Relaxed point defects in Pb4Zr3TiO12 (Pm)

Each is one defect in a periodic cell, named by the atoms that it adds and removes. Nearby atoms may have rearranged, and its site needn't be the most stable one. Unless it was free, the lattice is the bulk crystal's, which may come from another functional.

O in place of one Zr atom (O49Pb16Ti4Zr11, charge -1, atomic moments summing to 0.9 μB), loosely relaxed in r2SCAN:
80
Lattice="8.3105 0 5.8362 8.5351 0 -5.8078 0 11.5918 0" pbc="T T T"
O 6.844 4.427 -4.612
O 6.881 7.192 -4.628
O 8.782 0.138 -3.421
O 8.907 5.864 -3.397
Ti 10.702 5.816 -3.25
Zr 10.785 11.501 -3.26
Zr 6.511 0.035 -3.221
Ti 6.685 5.698 -3.144
O 4.89 5.854 -3.061
Pb 8.429 8.578 -3.064
Pb 8.816 2.754 -2.876
Pb 12.537 3.012 -2.855
O 11.032 1.467 -1.998
O 10.965 4.462 -1.971
O 6.869 1.594 -1.917
O 10.979 7.202 -1.888
O 10.948 10.001 -1.924
O 6.744 10.059 -1.898
O 7.064 4.407 -1.765
O 6.976 7.181 -1.848
O 4.505 3.023 -0.558
O 13.039 2.938 -0.469
O 4.554 8.562 -0.489
Pb 12.567 0.506 -0.382
O 8.843 2.392 -0.411
Zr 2.345 8.645 -0.35
O 12.942 8.644 -0.426
O 8.771 8.682 -0.383
Zr 2.338 2.928 -0.336
Zr 6.437 2.9 -0.314
Pb 12.359 5.394 -0.296
Zr 6.539 8.629 -0.319
Zr 14.92 8.646 -0.269
Zr 10.811 8.685 -0.25
Zr 15.038 2.991 -0.212
Pb 4.125 5.781 -0.192
Pb 8.366 5.805 -0.122
Pb 8.559 11.295 -0.079
Pb 4.326 11.565 0.063
O 9.87 2.694 0.446
O 10.606 1.606 0.768
O 2.568 1.345 0.909
O 15.109 1.327 0.943
O 10.809 10.411 0.879
O 6.515 1.367 0.979
O 2.583 10.142 0.984
O 2.484 4.433 1.097
O 6.845 4.368 1.121
O 6.771 7.1 1.095
O 2.585 7.17 1.124
O 6.718 10.105 1.072
O 15.224 10.15 1.089
O 10.943 7.315 1.303
O 11.066 4.626 1.35
O 8.694 0.108 2.3
O 12.817 0.218 2.345
O 4.504 11.504 2.439
O 4.624 5.787 2.492
Zr 6.536 -0.001 2.609
Ti 6.401 5.767 2.606
O 8.738 5.885 2.592
Pb 12.411 3.176 2.668
Ti 10.525 5.845 2.651
Pb 12.714 8.22 2.729
Zr 10.736 11.528 2.655
Pb 4.103 8.5 2.803
Pb 8.291 8.497 2.789
Pb 8.309 2.981 2.886
O 10.762 1.7 3.744
O 6.621 7.235 3.884
O 6.699 1.543 3.952
O 6.688 4.416 3.952
O 10.873 4.497 4.016
O 10.984 7.195 3.989
O 6.764 10.108 4.036
O 10.772 10.093 3.966
O 8.637 2.965 5.376
O 8.645 8.452 5.38
Pb 8.218 11.566 5.723
Pb 8.301 5.883 5.751

O in place of one Zr atom (O49Pb16Ti4Zr11, charge -3, atomic moments summing to 0.9 μB), loosely relaxed in r2SCAN:
80
Lattice="8.3105 0 5.8362 8.5351 0 -5.8078 0 11.5918 0" pbc="T T T"
O 6.893 1.513 -4.685
O 6.921 4.456 -4.689
O 8.967 5.88 -3.397
O 8.811 11.588 -3.422
Ti 10.78 5.812 -3.278
Zr 10.803 11.474 -3.268
Pb 8.333 3.029 -3.18
Ti 6.451 5.795 -3.201
Zr 6.632 0.006 -3.136
Pb 8.512 8.507 -3
Pb 12.46 2.778 -2.71
O 11.086 4.433 -2.076
O 10.857 9.813 -2.079
O 6.747 4.372 -1.998
O 6.797 7.161 -1.907
O 6.863 10.009 -1.897
O 6.937 1.558 -1.809
O 2.664 7.021 -1.752
O 11.057 7.1 -1.834
O 11.051 1.159 -1.701
O 2.505 1.315 -1.637
O 8.791 3.391 -0.637
O 4.523 3.104 -0.46
O 8.781 8.461 -0.499
O 4.573 8.628 -0.523
O 12.957 8.694 -0.494
Pb 12.415 5.437 -0.394
Zr 2.339 8.652 -0.352
Zr 2.441 2.951 -0.315
Zr 6.494 2.967 -0.293
O 13.067 3.031 -0.326
Zr 15.068 2.95 -0.334
Zr 10.823 8.612 -0.312
Zr 6.59 8.717 -0.314
Zr 14.954 8.656 -0.283
Pb 9.174 0.264 -0.084
Pb 12.609 0.274 -0.105
Pb 4.252 5.835 -0.137
Pb 4.358 0.137 0.023
Pb 0.023 5.857 -0.01
Pb 8.445 5.893 -0.027
O 8.643 2.538 0.416
O 2.477 10.309 0.785
O 10.858 10.327 0.801
O 6.268 1.402 1.038
O 2.497 4.609 0.952
O 15.158 10.232 1.014
O 6.758 4.5 1.077
O 6.805 7.155 1.105
O 15.147 7.175 1.145
O 6.742 10.051 1.142
O 11.033 1.342 1.189
O 2.648 1.539 1.186
O 11.001 4.603 1.154
O 2.638 7.307 1.196
O 10.898 7.32 1.299
Pb 12.332 3.035 2.157
O 8.726 0.093 2.332
O 4.627 5.849 2.43
O 4.499 11.339 2.447
Zr 6.558 0.04 2.549
O 8.821 5.758 2.459
Ti 6.4 5.806 2.583
Ti 10.665 5.823 2.6
O 12.974 5.849 2.59
O 12.93 11.488 2.59
Pb 8.293 8.647 2.748
Zr 10.77 11.563 2.732
Pb 12.613 8.475 2.813
Pb 4.19 8.565 2.779
Pb 8.59 3.298 2.898
O 10.776 9.767 3.713
O 10.742 4.232 3.779
O 6.703 4.411 3.893
O 6.646 7.244 3.864
O 6.842 10.079 3.989
O 6.671 1.415 4.084
O 8.69 3.03 5.387
O 8.644 8.51 5.429
Pb 8.231 11.557 5.701

O in place of one Ti atom (O49Pb16Ti3Zr12, charge +2), loosely relaxed in r2SCAN:
80
Lattice="8.3105 0 5.8362 8.5351 0 -5.8078 0 11.5918 0" pbc="T T T"
O 6.94 10.035 -4.709
O 7.077 4.342 -4.575
O 8.793 0.113 -3.427
Ti 6.454 5.796 -3.275
Zr 6.557 0.044 -3.199
Zr 10.819 0.004 -3.198
Pb 8.468 3.061 -3.083
Pb 8.488 8.837 -3.015
O 10.512 6.25 -2.773
O 9.218 6.428 -2.714
O 10.821 9.794 -2.108
O 6.557 1.706 -1.989
O 6.641 7.274 -2.042
O 7.065 4.552 -1.863
O 11.188 7.005 -1.835
O 6.955 10.146 -1.82
O 2.795 1.292 -1.695
O 11.022 4.194 -1.706
O 11.057 1.281 -1.621
O 2.935 6.829 -1.626
O 8.767 8.446 -0.568
O 4.559 8.909 -0.551
O 12.886 8.68 -0.461
O 8.664 2.748 -0.374
Zr 2.228 2.828 -0.396
O 4.567 3.738 -0.389
Zr 2.306 8.745 -0.41
Zr 10.664 2.833 -0.274
Zr 14.941 2.926 -0.309
Zr 6.542 3.019 -0.321
Zr 6.55 8.64 -0.344
Zr 14.921 8.606 -0.31
Pb 12.504 5.551 -0.16
Pb 8.449 5.826 -0.199
Zr 10.75 8.71 -0.212
O 12.95 3.158 -0.103
Pb 8.396 0.027 -0.046
Pb 12.68 0.043 -0.047
Pb 4.32 11.544 -0.042
Pb 3.709 5.694 0.171
O 2.333 10.324 0.81
O 10.723 10.391 0.809
O 15.008 1.278 0.931
O 6.455 1.405 0.928
O 2.286 4.35 1.002
O 15.169 7.014 1.05
O 6.799 7.1 1.026
O 2.807 7.401 1.047
O 2.692 1.506 1.146
O 10.769 4.502 1.126
O 6.807 10.129 1.053
O 7.049 4.393 1.191
O 11.106 1.508 1.261
O 10.916 7.284 1.319
O 4.747 5.616 2.134
O 8.665 0.187 2.426
O 13.009 5.574 2.397
O 4.448 11.262 2.407
O 12.894 11.304 2.418
Ti 6.522 5.794 2.522
Zr 6.458 0.007 2.636
Pb 12.532 3.023 2.64
Pb 3.919 3.273 2.618
Ti 10.591 5.74 2.624
Zr 10.699 11.556 2.643
Pb 8.312 2.956 2.737
O 8.817 5.995 2.699
Pb 8.323 8.594 2.744
Pb 4.203 8.68 2.704
Pb 12.68 8.492 2.812
O 10.727 9.735 3.621
O 10.668 4.161 3.781
O 6.541 7.22 3.822
O 6.468 1.608 3.879
O 6.716 4.469 3.985
O 6.688 10.103 4.022
O 8.622 8.398 5.248
O 8.578 2.693 5.382
Pb 8.242 5.818 5.497
Pb 8.279 11.565 5.771

O in place of one Ti atom (O49Pb16Ti3Zr12, charge -2), loosely relaxed in r2SCAN:
80
Lattice="8.3105 0 5.8362 8.5351 0 -5.8078 0 11.5918 0" pbc="T T T"
O 7.126 10.071 -4.692
O 6.78 4.344 -4.598
O 6.945 7.143 -4.603
O 8.802 0.207 -3.42
O 8.82 5.435 -3.373
Zr 10.839 0.007 -3.168
Ti 6.51 5.718 -3.187
Zr 6.611 11.561 -3.218
Pb 8.44 2.864 -3.064
Pb 8.403 8.58 -3.039
O 9.932 5.537 -2.45
O 10.482 4.187 -2.19
O 10.862 9.983 -1.962
O 6.619 1.524 -1.919
O 6.814 7.17 -1.887
O 6.907 10.041 -1.852
O 2.758 1.353 -1.803
O 10.954 1.563 -1.826
O 6.797 4.395 -1.833
O 2.642 7.002 -1.786
O 11.388 7.23 -1.46
O 4.539 3.014 -0.52
O 12.862 3.304 -0.536
O 4.528 8.715 -0.459
O 8.707 2.789 -0.399
Zr 2.269 2.88 -0.448
O 8.751 8.462 -0.384
Zr 2.354 8.793 -0.377
Zr 6.551 2.964 -0.293
Zr 14.891 3.017 -0.313
Zr 6.533 8.643 -0.274
Zr 10.745 8.7 -0.264
Zr 10.746 2.907 -0.248
Zr 15.006 8.582 -0.25
Pb 4.153 5.869 -0.074
Pb 8.422 5.859 -0.077
Pb 12.764 11.389 -0.092
Pb 8.421 0.022 -0.019
Pb 4.288 0.186 -0.003
Pb 12.66 5.811 -0.041
O 13.019 8.988 -0.033
Pb 0.602 5.887 0.174
O 2.55 4.462 0.766
O 2.33 10.393 0.831
O 10.738 10.499 0.786
O 14.976 1.323 0.916
O 10.818 4.694 0.885
O 6.576 1.354 0.984
O 2.478 7.284 1.003
O 2.62 1.554 1.076
O 6.73 7.14 1.122
O 6.806 10.139 1.088
O 11.028 1.65 1.235
O 6.812 4.376 1.199
O 10.98 7.373 1.369
O 12.924 11.343 2.302
O 8.685 0.159 2.422
O 4.7 5.739 2.44
O 4.445 11.509 2.401
Pb 3.904 3.358 2.514
O 13.015 5.734 2.536
O 8.779 5.952 2.538
Ti 10.583 5.82 2.615
Zr 10.705 11.572 2.566
Ti 6.496 5.791 2.663
Pb 3.975 8.08 2.681
Pb 12.624 8.464 2.741
Zr 6.436 11.579 2.666
Pb 8.248 2.957 2.764
Pb 12.635 2.985 2.824
Pb 8.328 8.551 2.794
O 10.774 4.204 3.667
O 10.796 9.843 3.656
O 6.581 1.618 3.88
O 6.728 4.428 3.937
O 6.504 7.296 3.879
O 6.693 10.165 4.108
O 8.651 8.509 5.262
O 8.573 2.87 5.379
Pb 8.291 0.028 5.771

O in place of one Ti atom (O49Pb16Ti3Zr12, charge -4), loosely relaxed in r2SCAN:
80
Lattice="8.3105 0 5.8362 8.5351 0 -5.8078 0 11.5918 0" pbc="T T T"
O 6.737 7.276 -4.533
O 8.562 6.022 -3.483
O 8.827 0.017 -3.398
Ti 6.457 5.79 -3.283
Zr 6.645 0.011 -3.193
Zr 10.855 0.025 -3.16
Pb 8.367 8.554 -3.113
Pb 8.648 3.049 -2.941
O 9.418 5.256 -2.567
O 10.852 1.784 -2.103
O 6.803 4.431 -1.863
O 6.767 10.019 -1.909
O 6.76 1.482 -1.811
O 6.827 7.139 -1.79
O 11.203 7.372 -1.704
O 2.595 10.413 -1.618
O 10.894 10.372 -1.565
O 11.395 4.367 -1.467
O 4.529 3.003 -0.461
O 8.765 2.97 -0.508
Zr 2.328 2.801 -0.438
Pb 8.46 5.818 -0.419
Pb 12.534 5.972 -0.404
O 8.734 8.614 -0.415
Zr 2.314 8.726 -0.444
O 4.525 8.734 -0.376
Zr 6.527 2.968 -0.329
Zr 14.989 2.998 -0.262
Zr 6.527 8.637 -0.31
Zr 14.951 8.606 -0.309
Zr 10.737 8.782 -0.319
Zr 10.798 2.891 -0.242
Pb 4.144 5.694 -0.179
Pb 12.902 0.19 -0.078
O 12.975 2.613 -0.097
O 12.959 8.768 -0.076
Pb 8.429 0.071 -0.041
Pb 4.232 11.378 -0.03
Pb 0.038 11.55 -0.018
Pb 0.673 5.754 0.163
O 10.812 1.06 0.738
O 2.438 1.226 0.799
O 2.545 7.125 0.837
O 15.191 1.311 0.956
O 2.487 4.302 0.965
O 6.728 10.219 1.016
O 6.795 1.484 1.073
O 6.817 4.419 1.137
O 10.959 7.009 1.069
O 15.295 10.124 1.077
O 15.014 4.385 1.224
O 6.772 7.241 1.201
O 2.484 10.052 1.163
O 10.848 4.223 1.363
O 10.819 9.824 1.458
O 12.932 0.017 2.296
O 4.461 0.025 2.414
O 8.691 0.061 2.424
O 4.731 5.789 2.358
Pb 12.563 8.495 2.442
Pb 3.991 8.078 2.46
Zr 10.716 0 2.566
Pb 3.956 3.464 2.631
Ti 6.546 5.765 2.602
Ti 10.558 5.818 2.59
O 12.953 5.794 2.607
O 8.751 5.868 2.621
Zr 6.463 11.574 2.649
Pb 8.229 2.91 2.721
Pb 12.611 3.246 2.697
Pb 8.29 8.478 2.705
O 10.876 1.768 3.629
O 10.815 7.381 3.759
O 6.543 4.334 3.888
O 6.551 7.212 3.914
O 6.655 1.535 3.954
O 10.92 4.588 4.048
O 6.653 10.082 4.003
O 8.615 2.975 5.349
O 8.619 8.546 5.372

O in place of one Ti atom (O49Pb16Ti3Zr12, charge +1, atomic moments summing to 0.9 μB), loosely relaxed in r2SCAN:
80
Lattice="8.3105 0 5.8362 8.5351 0 -5.8078 0 11.5918 0" pbc="T T T"
O 7.068 4.345 -4.571
O 8.801 0.093 -3.437
Ti 6.451 5.807 -3.254
Zr 6.563 0.04 -3.195
Zr 10.831 0.01 -3.199
Pb 8.464 3.082 -3.082
Pb 8.525 8.838 -3.042
O 10.464 6.232 -2.818
O 9.148 6.324 -2.764
O 10.85 9.814 -2.094
O 6.584 1.708 -1.984
O 6.603 7.278 -2.025
O 7.055 4.551 -1.854
O 11.11 7.008 -1.831
O 6.955 10.163 -1.812
O 2.78 1.283 -1.688
O 11.062 4.167 -1.694
O 11.043 1.264 -1.61
O 2.925 6.835 -1.633
O 8.758 8.461 -0.552
O 4.567 8.946 -0.59
O 12.887 8.647 -0.464
Zr 2.23 2.829 -0.4
O 8.671 2.772 -0.358
O 4.574 3.743 -0.386
Zr 6.557 8.646 -0.355
Zr 2.313 8.75 -0.418
Zr 10.677 2.835 -0.27
Zr 14.937 2.932 -0.301
Zr 6.55 3.028 -0.321
Zr 14.917 8.616 -0.301
Pb 12.507 5.565 -0.203
Pb 8.485 5.835 -0.182
Zr 10.745 8.702 -0.23
Pb 8.393 0.026 -0.057
O 12.961 3.108 -0.085
Pb 12.674 0.048 -0.043
Pb 4.329 11.533 -0.049
Pb 3.711 5.698 0.164
O 2.345 10.328 0.804
O 10.733 10.378 0.811
O 15.027 1.291 0.947
O 6.469 1.403 0.923
O 2.299 4.35 1.002
O 6.784 7.114 1.041
O 2.851 7.421 1.026
O 10.797 4.484 1.141
O 15.161 7.025 1.06
O 6.812 10.135 1.054
O 15.201 10.071 1.099
O 2.688 1.518 1.152
O 7.023 4.38 1.212
O 11.115 1.492 1.263
O 10.905 7.264 1.3
O 4.743 5.624 2.148
O 8.666 0.186 2.422
O 13.013 5.575 2.424
O 4.453 11.282 2.397
O 12.894 11.308 2.441
Ti 6.521 5.794 2.517
Zr 6.456 0.005 2.632
Pb 12.535 3.043 2.619
Pb 3.926 3.277 2.613
Ti 10.597 5.745 2.618
Zr 10.696 11.555 2.64
Pb 8.302 2.958 2.746
O 8.818 5.977 2.686
Pb 4.187 8.636 2.726
Pb 8.311 8.597 2.742
Pb 12.693 8.516 2.809
O 10.718 9.732 3.61
O 10.674 4.167 3.792
O 6.565 7.205 3.842
O 6.483 1.604 3.882
O 6.712 4.467 3.996
O 6.686 10.088 4.003
O 8.625 8.413 5.272
O 8.583 2.694 5.387
Pb 8.227 5.829 5.504
Pb 8.272 11.57 5.778

O in place of one Ti atom (O49Pb16Ti3Zr12, charge -1, atomic moments summing to 0.9 μB), loosely relaxed in r2SCAN:
80
Lattice="8.3105 0 5.8362 8.5351 0 -5.8078 0 11.5918 0" pbc="T T T"
O 7.123 10.079 -4.697
O 6.807 4.339 -4.576
O 6.973 7.118 -4.611
O 8.804 0.233 -3.429
O 8.947 5.476 -3.329
Zr 10.841 0.009 -3.165
Ti 6.465 5.737 -3.202
Zr 6.602 11.55 -3.226
Pb 8.389 2.795 -3.135
Pb 8.417 8.589 -3.011
O 9.906 5.491 -2.378
O 10.507 4.247 -2.219
O 6.647 1.552 -1.954
O 10.985 1.599 -1.857
O 6.803 7.186 -1.903
O 10.866 10.011 -1.932
O 2.761 1.359 -1.8
O 6.842 4.435 -1.844
O 2.579 6.974 -1.756
O 6.899 10.054 -1.847
O 11.349 7.226 -1.489
O 12.873 3.315 -0.566
O 4.552 3.046 -0.528
O 4.514 8.721 -0.46
O 8.73 2.823 -0.404
Zr 2.267 2.89 -0.434
O 8.734 8.482 -0.377
Zr 2.367 8.792 -0.364
Zr 6.569 2.965 -0.32
Zr 14.896 3.024 -0.318
Zr 6.521 8.647 -0.284
Zr 10.727 8.688 -0.261
Zr 10.758 2.891 -0.24
Zr 14.998 8.587 -0.249
Pb 12.641 5.81 -0.071
Pb 12.745 11.379 -0.1
Pb 4.293 0.169 -0.013
Pb 4.144 5.836 -0.03
Pb 8.361 5.845 -0.011
Pb 0.587 5.967 0.041
O 13.009 8.958 -0.032
Pb 8.421 11.587 -0.021
O 2.547 4.448 0.801
O 2.324 10.393 0.841
O 10.741 10.478 0.805
O 14.995 1.337 0.924
O 10.836 4.681 0.888
O 6.576 1.361 0.969
O 2.463 7.289 1.024
O 2.653 1.547 1.073
O 6.722 7.132 1.118
O 6.799 10.146 1.08
O 11.033 1.629 1.227
O 6.799 4.374 1.2
O 10.969 7.377 1.381
O 12.92 11.331 2.308
O 8.679 0.152 2.421
O 4.449 11.514 2.398
Pb 4.004 3.243 2.49
O 4.689 5.721 2.474
O 12.986 5.74 2.542
O 8.768 5.933 2.526
Ti 10.582 5.816 2.62
Zr 10.698 11.57 2.583
Ti 6.481 5.794 2.687
Pb 3.98 8.097 2.686
Pb 12.603 8.497 2.728
Zr 6.439 11.578 2.663
Pb 8.254 2.954 2.758
Pb 12.617 2.985 2.832
Pb 8.337 8.571 2.799
O 10.758 4.201 3.673
O 10.777 9.846 3.669
O 6.562 1.635 3.865
O 6.512 7.289 3.888
O 6.753 4.44 3.955
O 6.707 10.159 4.106
O 8.652 8.456 5.263
O 8.574 2.857 5.388
Pb 8.296 0.033 5.755

O in place of one Ti atom (O49Pb16Ti3Zr12, charge -3, atomic moments summing to 0.9 μB), loosely relaxed in r2SCAN:
80
Lattice="8.3105 0 5.8362 8.5351 0 -5.8078 0 11.5918 0" pbc="T T T"
O 7.003 10.136 -4.748
O 6.802 4.425 -4.611
O 6.842 7.278 -4.52
O 8.822 0.091 -3.358
O 8.735 5.982 -3.446
Ti 6.474 5.789 -3.252
Zr 6.599 11.579 -3.22
Zr 10.871 11.588 -3.166
Pb 8.345 8.611 -3.103
Pb 8.598 2.7 -2.97
O 9.405 5.121 -2.633
O 10.851 1.768 -2.097
O 6.79 1.515 -1.866
O 6.766 10.028 -1.911
O 6.788 4.468 -1.838
O 6.863 7.166 -1.806
O 11.142 7.346 -1.712
O 2.582 10.435 -1.603
O 11.364 4.392 -1.49
O 10.919 10.368 -1.548
O 4.533 2.974 -0.495
O 8.757 2.972 -0.521
Zr 2.35 2.796 -0.428
Pb 12.518 5.965 -0.397
Zr 2.311 8.723 -0.445
O 8.721 8.691 -0.373
O 4.521 8.75 -0.388
Zr 10.777 2.911 -0.253
Zr 6.53 2.967 -0.324
Zr 14.985 3.018 -0.255
Pb 8.355 5.794 -0.286
Zr 6.52 8.644 -0.301
Zr 14.959 8.597 -0.308
Zr 10.723 8.761 -0.307
Pb 4.148 5.707 -0.151
Pb 12.821 0.191 -0.118
O 12.976 2.649 -0.12
O 12.967 8.729 -0.088
Pb 8.441 0.025 -0.019
Pb 4.244 11.37 -0.028
Pb 0.661 5.702 0.074
O 10.809 1.075 0.734
O 2.425 1.227 0.807
O 2.541 7.129 0.83
O 2.51 4.315 0.945
O 15.229 1.362 0.996
O 6.689 10.218 1.029
O 6.775 1.479 1.065
O 6.823 4.438 1.117
O 10.956 7.017 1.074
O 6.792 7.212 1.166
O 2.467 10.043 1.181
O 10.844 4.24 1.355
O 10.847 9.84 1.451
O 12.914 0.046 2.301
O 4.455 0.045 2.432
O 8.684 0.041 2.417
O 4.727 5.797 2.368
Pb 12.56 8.479 2.445
Pb 3.948 8.082 2.478
Zr 10.713 0.001 2.572
Pb 3.941 3.462 2.64
Ti 6.533 5.774 2.627
Ti 10.549 5.818 2.587
O 12.993 5.811 2.581
O 8.744 5.864 2.61
Pb 8.258 2.902 2.75
Pb 12.599 3.237 2.706
Pb 8.304 8.506 2.713
Zr 6.457 11.583 2.656
O 10.849 1.793 3.61
O 10.808 7.391 3.75
O 6.543 4.34 3.886
O 6.56 7.22 3.905
O 6.691 1.53 3.984
O 10.919 4.611 4.044
O 6.649 10.098 4.023
O 8.631 3.017 5.331
O 8.618 8.57 5.33
Pb 8.331 11.563 5.771

O in place of one Pb atom (O49Pb15Ti4Zr12, charge +2), loosely relaxed in r2SCAN:
80
Lattice="8.3105 0 5.8362 8.5351 0 -5.8078 0 11.5918 0" pbc="T T T"
O 7.035 10.176 -4.748
O 6.92 7.361 -4.444
O 7.255 4.145 -4.33
O 8.862 0.65 -3.392
Zr 6.536 0.035 -3.27
Ti 10.568 5.784 -3.316
Zr 10.95 0.004 -3.169
Ti 6.764 5.957 -3.197
O 8.836 6.064 -3.12
Pb 8.486 8.708 -3.099
Pb 8.536 2.872 -2.802
O 10.533 4.019 -2.251
O 6.676 1.656 -1.996
O 7.01 4.411 -1.867
O 10.93 9.938 -1.937
O 6.885 10.123 -1.87
O 2.678 1.47 -1.796
O 6.594 7.13 -1.796
O 11.381 1.436 -1.706
O 11.202 6.713 -1.656
O 8.815 2.696 -0.545
O 4.499 3.217 -0.474
O 12.948 3.798 -0.453
O 8.766 8.452 -0.521
Zr 2.226 2.981 -0.366
Zr 15.014 3.024 -0.423
O 4.482 8.767 -0.363
Zr 10.828 2.944 -0.326
Zr 6.465 2.98 -0.338
O 12.984 8.135 -0.293
Zr 15.103 8.538 -0.25
Zr 2.275 8.636 -0.262
Zr 6.499 8.688 -0.304
Zr 10.724 8.69 -0.307
Pb 8.399 5.88 -0.194
Pb 4.112 11.574 -0.155
Pb 4.196 5.796 -0.057
Pb 8.381 0.032 -0.033
Pb 12.781 0.036 -0.045
Pb 12.407 5.917 0.113
O 15.914 4.792 0.3
O 14.707 1.37 0.85
O 2.215 10.372 0.9
O 6.687 1.434 0.981
O 6.853 4.442 1.033
O 2.441 4.552 1.008
O 10.813 4.564 1.027
O 10.847 10.174 1.001
O 11.165 1.515 1.081
O 2.668 1.609 1.108
O 6.733 7.198 1.093
O 6.836 10.169 1.06
O 10.943 7.181 1.26
O 2.5 7.274 1.319
O 13.278 5.61 2.089
O 4.446 11.45 2.301
O 8.679 0.168 2.448
O 4.652 5.743 2.358
O 12.891 11.386 2.465
Zr 10.694 0.005 2.631
Pb 8.235 2.857 2.588
Pb 4.078 3.081 2.553
Ti 6.494 5.738 2.594
O 8.675 5.943 2.557
Zr 6.436 11.532 2.642
Ti 10.427 5.831 2.709
Pb 12.561 3.089 2.757
Pb 8.296 8.5 2.761
Pb 12.491 8.633 2.829
Pb 4.364 8.176 2.867
O 6.674 4.26 3.667
O 10.796 4.325 3.791
O 6.531 7.234 3.831
O 6.453 1.594 3.863
O 10.829 10.015 3.921
O 10.929 7.144 3.997
O 6.541 10.07 4.033
O 8.615 8.556 5.27
O 8.57 2.593 5.364
Pb 8.366 0.07 5.726

O in place of one Pb atom (O49Pb15Ti4Zr12, charge -2), loosely relaxed in r2SCAN:
80
Lattice="8.3105 0 5.8362 8.5351 0 -5.8078 0 11.5918 0" pbc="T T T"
O 6.842 1.654 -4.559
O 6.886 7.253 -4.647
O 8.822 10.988 -3.9
O 8.91 5.729 -3.377
Zr 6.611 11.568 -3.317
Zr 10.828 11.578 -3.273
Ti 6.494 5.798 -3.24
Ti 10.716 5.752 -3.24
Pb 8.405 3.031 -3.081
Pb 8.536 8.424 -2.999
O 8.769 0.394 -2.78
O 6.685 4.31 -2.04
O 10.858 7.255 -2.024
O 6.767 9.972 -2.006
O 11.076 1.58 -1.919
O 11.022 4.424 -1.923
O 6.853 7.104 -1.863
O 11.06 10.099 -1.866
O 6.6 1.449 -1.758
O 12.945 8.396 -0.573
O 4.543 8.485 -0.551
O 4.49 2.959 -0.469
O 8.717 2.994 -0.543
O 8.75 8.65 -0.455
O 12.96 2.994 -0.445
Zr 6.53 8.675 -0.356
Zr 2.278 2.914 -0.321
Zr 10.738 2.924 -0.328
Zr 14.99 2.891 -0.273
Zr 6.509 2.953 -0.335
Zr 10.78 8.636 -0.326
Zr 2.3 8.691 -0.335
Zr 14.945 8.728 -0.28
Pb 4.105 5.787 -0.161
Pb 8.35 0.073 -0.082
Pb 12.622 11.566 -0.057
Pb 12.668 5.733 -0.045
Pb 8.422 5.843 -0.003
Pb 4.323 11.579 -0.026
O 6.527 10.329 0.856
O 14.589 10.253 0.929
O 2.482 1.422 1.007
O 10.8 1.361 0.963
O 6.721 4.525 1.048
O 15.086 4.577 1.011
O 2.493 7.133 1.028
O 2.761 10.106 1.036
O 11.075 10.133 1.046
O 6.783 1.519 1.105
O 2.536 4.437 1.086
O 10.968 4.419 1.108
O 10.927 7.127 1.074
O 6.814 7.247 1.167
O 4.492 0.141 2.388
O 12.875 0.234 2.438
O 8.652 11.449 2.387
O 8.842 5.721 2.464
O 4.566 5.91 2.47
O 13.01 5.906 2.468
Ti 10.649 5.743 2.608
Ti 6.351 5.8 2.596
Zr 10.659 11.583 2.631
Zr 6.521 11.582 2.675
Pb 4.167 2.914 2.834
Pb 8.278 3.066 2.784
Pb 4.132 8.519 2.754
Pb 8.33 8.497 2.842
Pb 12.54 8.541 2.774
Pb 12.629 2.805 2.858
O 6.577 4.35 3.801
O 6.536 9.885 3.777
O 10.795 1.598 3.881
O 10.94 4.441 3.939
O 6.745 7.103 3.944
O 10.84 7.218 3.864
O 10.941 10.052 3.934
O 6.623 1.553 3.954
O 8.592 3.171 5.311
O 8.596 8.634 5.364
Pb 8.26 5.84 5.707

O in place of one Pb atom (O49Pb15Ti4Zr12, charge -4), loosely relaxed in r2SCAN:
80
Lattice="8.3105 0 5.8362 8.5351 0 -5.8078 0 11.5918 0" pbc="T T T"
O 6.903 7.234 -4.691
O 7.948 10.041 -4.609
Zr 6.753 11.362 -3.493
O 8.919 5.826 -3.399
Zr 10.773 -0.001 -3.223
Ti 6.54 5.77 -3.19
Ti 10.726 5.757 -3.231
O 8.81 0.338 -2.993
Pb 4.582 2.574 -2.985
Pb 8.5 2.705 -3.004
Pb 8.613 8.409 -3.028
O 6.642 1.6 -1.959
O 10.957 4.381 -1.974
O 10.938 7.204 -1.96
O 11.048 1.613 -1.926
O 6.759 4.424 -1.912
O 6.816 7.19 -1.9
O 6.779 10.069 -1.889
O 11.049 10.118 -1.834
O 8.742 2.859 -0.552
O 12.987 8.354 -0.568
O 4.532 2.934 -0.482
O 12.953 3.037 -0.474
O 4.532 8.585 -0.442
O 8.773 8.556 -0.358
Zr 2.299 2.948 -0.343
Zr 14.985 2.926 -0.266
Zr 6.549 2.989 -0.328
Zr 10.786 3.006 -0.287
Zr 2.34 8.733 -0.3
Zr 6.534 8.693 -0.337
Zr 10.8 8.67 -0.315
Pb 4.079 5.872 -0.208
Pb 12.596 0.049 -0.07
Pb 8.381 0.094 -0.118
Zr 15.106 8.925 -0.083
Pb 4.314 0.075 0.045
Pb 8.446 5.896 0.007
Pb 12.78 5.903 0.025
O 6.708 1.42 0.964
O 10.835 1.436 0.991
O 2.498 7.167 1.05
O 6.629 10.241 0.993
O 10.991 10.206 1.021
O 2.561 10.251 1.005
O 2.553 1.504 1.063
O 15.024 1.477 1.09
O 6.812 4.444 1.129
O 2.548 4.481 1.055
O 10.86 4.543 1.059
O 15.083 4.53 1.067
O 6.753 7.155 1.091
O 13.906 10.13 1.079
O 11.047 7.24 1.165
O 8.662 0.047 2.385
O 4.518 0.154 2.397
O 12.849 0.291 2.529
O 4.562 5.876 2.491
O 8.866 5.933 2.477
O 13.045 5.871 2.471
Zr 10.684 0.023 2.645
Ti 6.358 5.81 2.605
Ti 10.688 5.772 2.643
Zr 6.548 0.002 2.682
Pb 12.569 8.602 2.729
Pb 4.127 2.89 2.788
Pb 8.313 3.046 2.836
Pb 8.366 8.444 2.846
Pb 4.345 8.423 2.936
O 6.615 1.688 3.837
O 6.619 7.234 3.826
O 10.805 1.578 3.949
O 6.683 4.455 3.88
O 10.877 10.017 3.887
O 10.852 4.463 3.952
O 10.962 7.166 3.95
O 6.564 10.056 3.978
O 8.674 8.391 5.179
O 8.601 3.092 5.328
Pb 8.279 5.867 5.746
